Relaxed point defects in K2Mg2PAs (P4mm)

Each is one defect in a periodic cell, named by the atoms that it adds and removes. Nearby atoms may have rearranged, and its site needn't be the most stable one. Unless it was free, the lattice is the bulk crystal's, which may come from another functional.

One Mg vacancy (As16K32Mg31P16, charge -2), relaxed in r2SCAN:
95
Lattice="8.9937 8.9937 -7.6668 8.9937 -8.9937 -7.6668 -8.9937 8.9937 -7.6668" pbc="T T T"
P 8.798 8.993 -21.525
K 6.741 6.738 -20.306
K 9.005 4.52 -18.168
K 4.501 4.487 -18.127
K 4.502 8.994 -18.148
K 8.967 8.994 -18.143
As 11.242 2.254 -16.853
As 2.248 2.365 -16.896
As 2.248 15.621 -16.897
As 6.751 2.24 -16.832
As 15.733 2.24 -16.832
As 6.74 6.745 -16.814
As 2.249 6.785 -16.821
As 2.249 11.201 -16.821
As 6.74 11.242 -16.814
Mg 8.994 2.243 -15.366
Mg 13.49 2.243 -15.365
Mg 2.248 4.485 -15.394
Mg 11.242 4.494 -15.363
Mg 8.99 6.74 -15.351
Mg 2.248 13.502 -15.394
Mg 6.772 0 -15.299
Mg 15.714 0 -15.3
Mg 0.086 2.131 -15.346
Mg 4.411 2.131 -15.345
Mg 6.719 4.466 -15.35
Mg 0.007 6.734 -15.333
Mg 4.49 6.734 -15.333
Mg 2.249 8.993 -15.34
Mg 6.739 8.993 -15.34
Mg 0.007 11.252 -15.333
Mg 4.49 11.252 -15.333
Mg 0.086 15.855 -15.345
P 9.05 -0.001 -13.975
P 13.436 0 -13.974
P 0.004 4.49 -13.971
P 4.493 4.489 -13.972
P 8.998 4.493 -13.984
P 13.486 4.493 -13.984
P -0.005 8.993 -13.953
P 4.502 8.993 -13.952
P 0.004 13.497 -13.972
P 4.695 -0.001 -13.858
K 2.248 -2.033 -12.795
K 2.248 2.03 -12.795
K 6.748 -2.256 -12.639
K 11.241 -2.254 -12.632
K -2.253 2.254 -12.639
K 6.748 2.255 -12.639
K 11.241 2.253 -12.632
K 2.248 6.709 -12.646
K 6.764 6.75 -12.624
K 11.242 6.731 -12.631
K -2.268 6.75 -12.624
K -2.267 11.235 -12.624
K 2.248 11.277 -12.646
K 4.487 -4.473 -10.501
K 8.991 -4.506 -10.461
K 4.525 0 -10.476
K 8.99 0 -10.48
K -4.492 4.506 -10.461
K 0.011 4.473 -10.501
K 4.487 4.473 -10.501
K 8.99 4.506 -10.461
K -0.018 8.994 -10.479
K 4.516 8.994 -10.479
K -4.648 8.994 -10.336
As 2.249 -2.245 -9.171
As 2.249 2.244 -9.171
As 2.249 6.739 -9.186
As -2.243 6.753 -9.165
As 6.74 6.753 -9.165
As 6.751 -2.249 -9.147
As 6.751 2.249 -9.147
Mg 6.772 -4.528 -7.683
Mg 4.501 -2.254 -7.684
Mg 2.249 0 -7.685
Mg 6.751 0 -7.673
Mg -0.004 2.253 -7.684
Mg 4.501 2.253 -7.684
Mg -2.275 4.527 -7.683
Mg 2.249 4.499 -7.696
Mg 6.772 4.527 -7.682
Mg 0.001 6.749 -7.699
Mg 4.497 6.749 -7.699
Mg -4.583 6.862 -7.678
Mg 2.249 8.993 -7.691
P 0.001 -0.001 -6.306
P 4.496 -0.001 -6.306
P -4.501 4.503 -6.306
P 0.004 4.499 -6.318
P 4.492 4.5 -6.317
K -2.23 2.242 -4.958
K 2.248 2.261 -4.964
K 0.152 0 -2.671
